Relaxed structures from a DFT study of the reaction SiHSiH3(g) + H* → SiH2(SiH3)* (insertion in a surface bond) at a surface Ge atom next to Si on H-covered Si(001)-2×1

They can include metastable forms and reference structures, such as a clean host or a free molecule. Learned potentials proposed many of the starting structures, and made any amorphous part.

A molecule (4 H and 2 Si atoms), relaxed in r2SCAN+rVV10:
6
pbc="F F F"
Si -0.279 -0.267 1.824
Si -0.262 0.125 -0.508
H -1.583 0.393 -1.133
H 0.727 1.095 -1.048
H 0.162 -1.244 -0.949
H 1.235 -0.102 1.814
